Relaxed structures from a DFT study of these cases:
- a C dangling bond (backed by three C, a C on a Si site of the top layer) with N in place of the C near the interface of SiO2 on the polar faces of 4H-SiC (model 4)
- a C dangling bond (backed by three C, a C on a Si site of the top layer) near the interface of SiO2 on the polar faces of 4H-SiC (model 4)

They can include metastable forms and reference structures, such as a clean host or a free molecule. Learned potentials proposed many of the starting structures, and made any amorphous part.

A periodic cell (C91H7NO62Si118, charge +2), relaxed in HSE06:
279
Lattice="11.0972 0 0 -0.4268 11.089 0 -0.2095 -0.4619 25.8273" pbc="T T T"
C 10.214 9.212 0.567
C 1.642 0.394 0.733
C 9.737 1.126 0.735
C 6.71 1.922 0.706
C 0.76 3.332 0.73
C 8.884 4.127 0.663
C 7.174 9.964 0.675
C 5.922 4.717 0.823
C 2.945 5.537 0.799
C -0.042 6.284 0.783
C 8.046 7.033 0.811
C 5.069 7.739 0.847
C 2.184 8.567 0.779
C 4.179 10.668 0.766
C 3.769 2.577 0.851
Si 6.317 0.154 1.261
Si 8.45 2.377 1.305
Si 1.681 6.795 1.319
Si 9.77 7.523 1.322
Si 0.802 9.747 1.321
Si 8.918 10.458 1.257
Si 3.347 0.843 1.388
Si 0.35 1.61 1.355
Si 2.477 3.82 1.365
Si 10.593 4.573 1.351
Si 7.627 5.307 1.388
Si 4.646 6.007 1.373
Si 6.771 8.243 1.39
Si 5.445 3.059 1.53
Si 3.841 8.974 1.53
C 6.353 0.131 3.207
C 0.365 1.602 3.25
C 8.473 2.354 3.225
C 1.664 6.795 3.237
C 9.766 7.528 3.234
C 0.795 9.727 3.23
C 8.912 10.463 3.191
C 3.356 0.849 3.283
C 2.491 3.816 3.271
C 10.604 4.562 3.251
C 7.627 5.297 3.281
C 4.658 6.02 3.28
C 6.778 8.261 3.28
C 5.479 3.063 3.369
C 3.811 8.989 3.368
Si 9.751 1.106 3.839
Si -0.051 6.295 3.85
Si 7.205 9.989 3.848
Si 1.642 0.364 3.866
Si 6.784 1.835 3.884
Si 3.76 2.577 3.91
Si 0.783 3.328 3.868
Si 8.906 4.065 3.876
Si 5.928 4.802 3.913
Si 2.934 5.547 3.864
Si 8.064 7.029 3.876
Si 5.088 7.745 3.917
Si 2.076 8.502 3.887
Si 10.184 9.243 3.852
Si 4.232 10.73 3.894
C 1.646 0.367 5.766
C 9.754 1.106 5.752
C 6.784 1.84 5.784
C 3.777 2.581 5.797
C 0.787 3.325 5.764
C 8.909 4.059 5.773
C 5.93 4.803 5.797
C 2.932 5.547 5.762
C -0.056 6.288 5.752
C 8.058 7.023 5.774
C 5.078 7.757 5.8
C 2.073 8.505 5.777
C 10.184 9.246 5.754
C 7.203 9.988 5.758
C 4.226 10.727 5.786
Si 8.058 0.611 6.399
Si 5.076 1.353 6.399
Si 2.064 2.096 6.381
Si 10.183 2.826 6.391
Si 7.21 3.567 6.403
Si 4.214 4.315 6.377
Si 1.22 5.052 6.368
Si 9.337 5.787 6.383
Si 6.353 6.528 6.406
Si 3.36 7.271 6.387
Si 0.364 8.012 6.384
Si 8.479 8.753 6.382
Si 5.504 9.491 6.401
Si 2.51 10.231 6.385
Si 10.607 10.969 6.378
C -0.06 -0.114 8.285
C 8.056 0.613 8.31
C 5.078 1.349 8.312
C 2.07 2.105 8.283
C 10.185 2.823 8.31
C 7.212 3.567 8.314
C 4.22 4.31 8.273
C 1.224 5.049 8.266
C 9.332 5.784 8.285
C 6.34 6.528 8.303
C 3.361 7.27 8.286
C 0.365 8.013 8.288
C 8.475 8.752 8.286
C 5.502 9.492 8.314
C 2.512 10.233 8.29
Si 3.787 2.587 8.837
Si 1.653 0.38 8.872
Si 9.754 1.098 8.934
Si 6.785 1.846 8.923
Si 0.791 3.34 8.895
Si 8.922 4.066 8.931
Si 5.923 4.799 8.89
Si 2.934 5.537 8.858
Si -0.057 6.276 8.881
Si 8.048 7.02 8.889
Si 5.063 7.768 8.915
Si 2.081 8.502 8.889
Si 10.18 9.253 8.893
Si 7.212 9.981 8.934
Si 4.215 10.711 8.919
C 3.792 2.58 10.749
C 1.658 0.397 10.768
C 9.743 1.094 10.849
C 0.794 3.344 10.826
C 8.928 4.066 10.846
C 5.912 4.793 10.8
C 2.943 5.521 10.751
C -0.048 6.271 10.762
C 8.04 7.015 10.765
C 5.059 7.774 10.817
C 2.085 8.498 10.775
C 10.187 9.26 10.78
C 7.212 9.984 10.843
C 6.781 1.846 10.851
C 4.215 10.71 10.86
Si 3.361 0.879 11.341
Si 2.524 3.801 11.315
Si 9.764 7.514 11.329
Si 0.354 1.607 11.403
Si 5.477 3.067 11.351
Si 7.625 5.292 11.414
Si 4.631 6.045 11.386
Si 1.662 6.756 11.353
Si 6.782 8.254 11.431
Si 0.811 9.749 11.356
Si 6.363 0.115 11.48
Si 8.491 2.351 11.494
Si 10.627 4.595 11.5
Si 3.759 8.975 11.486
Si 8.916 10.445 11.522
C 9.764 7.503 13.148
C 1.718 6.677 13.196
C 0.876 9.818 13.199
C 0.33 1.609 13.258
C 7.566 5.256 13.295
C 4.611 6.054 13.254
C 6.792 8.242 13.322
C 6.367 0.11 13.377
C 3.433 1.153 13.391
C 8.448 2.358 13.418
C 5.193 2.981 13.393
C 2.736 3.575 13.351
N 3.782 2.578 13.535
C 10.678 4.604 13.504
C 3.737 8.998 13.462
C 8.929 10.406 13.554
Si 8.108 7.009 13.829
Si 1.633 0.441 13.868
Si 5.803 4.811 13.893
Si 2.976 5.481 13.882
Si 0.018 6.48 13.945
Si 5.106 7.729 13.938
Si 1.915 8.428 13.935
Si 10.363 9.103 13.943
Si 9.767 1.097 14.015
Si 6.736 1.818 14.03
Si 0.842 3.246 13.975
Si 8.868 4.106 14.036
Si 4.237 10.762 13.99
Si 7.151 9.921 14.08
C 0.401 8.017 15.142
O 8.441 6.962 15.431
O 1.507 0.453 15.502
O 5.637 4.886 15.506
O 2.799 5.36 15.486
O 5.372 7.485 15.537
O 10.067 1.21 15.633
O 6.893 1.933 15.637
O 0.896 3.002 15.601
O 8.605 4.346 15.645
O 4.249 10.701 15.616
O 6.735 9.853 15.687
Si 0.474 1.528 16.2
H 0.405 8.075 16.224
Si 8.453 5.737 16.504
Si 5.593 6.19 16.507
Si 5.435 10.214 16.639
Si 2.871 5.458 17.117
Si 6.709 1.858 17.257
O 7.026 6.003 17.277
O 9.774 5.733 17.404
O 4.269 6.254 17.43
O 1.416 6.063 17.492
O 6.257 0.359 17.574
O 5.499 2.862 17.568
O 0.575 1.441 17.772
O 4.832 9.2 17.757
O 3.185 4.09 17.901
O 8.008 2.043 18.205
Si -0.031 6.198 18.244
O -0.34 7.76 18.544
Si 4.456 3.416 18.67
O 10.499 10.37 19.127
Si 0.234 0.857 19.247
Si 4.567 9.596 19.334
O 3.94 -0.28 19.502
O 3.742 2.26 19.481
O 0.039 5.23 19.55
Si -0.022 8.94 19.61
O 5.388 4.302 19.671
O 1.577 8.995 19.748
O 10.101 1.758 19.802
Si 8.484 1.965 19.78
O 5.968 9.939 19.995
O 1.582 0.926 20.133
Si 3.201 0.959 20.221
O 2.223 6.455 20.221
O 4.011 8.331 20.177
O 7.912 3.374 20.378
Si 2.511 8.003 20.62
O 7.913 0.754 20.7
Si 1.067 5.444 20.768
Si 6.436 3.889 20.858
O 8.271 9.302 20.957
O 10.564 8.462 21.066
Si 7.053 10.334 21.086
O 1.791 4.148 21.414
O 5.804 2.596 21.584
O 8.553 6.761 21.73
O 3.64 1.099 21.78
Si 9.151 8.261 21.804
O 6.542 5.141 21.867
O 0.374 6.169 22.035
O 2.13 8.195 22.195
Si 4.578 2.18 22.526
O 6.528 10.064 22.599
Si 7.473 6.112 22.753
O 3.806 3.541 22.93
Si 2.444 4.367 22.902
Si 1.373 7.013 23.024
O 2.59 5.945 23.304
O 6.621 7.38 23.383
O 9.201 8.559 23.409
Si 6.235 8.946 23.74
O 5.205 1.573 23.898
O 8.215 5.184 23.901
O 4.632 9.037 23.978
O 0.949 1.418 24.137
O 7.661 2.557 24.076
O 10.128 3.296 24.115
O 1.509 3.889 24.102
O -0.009 10.048 24.096
O 2.966 -0.334 24.175
O 0.336 7.459 24.184
Si 10.381 8.671 24.52
Si 8.65 3.75 24.59
Si 1.465 0.004 24.701
Si 0.469 2.848 24.705
Si 6.274 2.291 24.878
Si 3.46 9.631 24.9
O 7.029 9.456 25.063
O 2.45 8.34 25.239
O 5.747 3.843 25.253
H 9.538 0.679 25.464
H 2.766 5.085 25.535
H -0.251 5.812 25.516
H 7.799 6.563 25.547
H 3.631 2.124 25.586
H 4.798 7.289 25.582
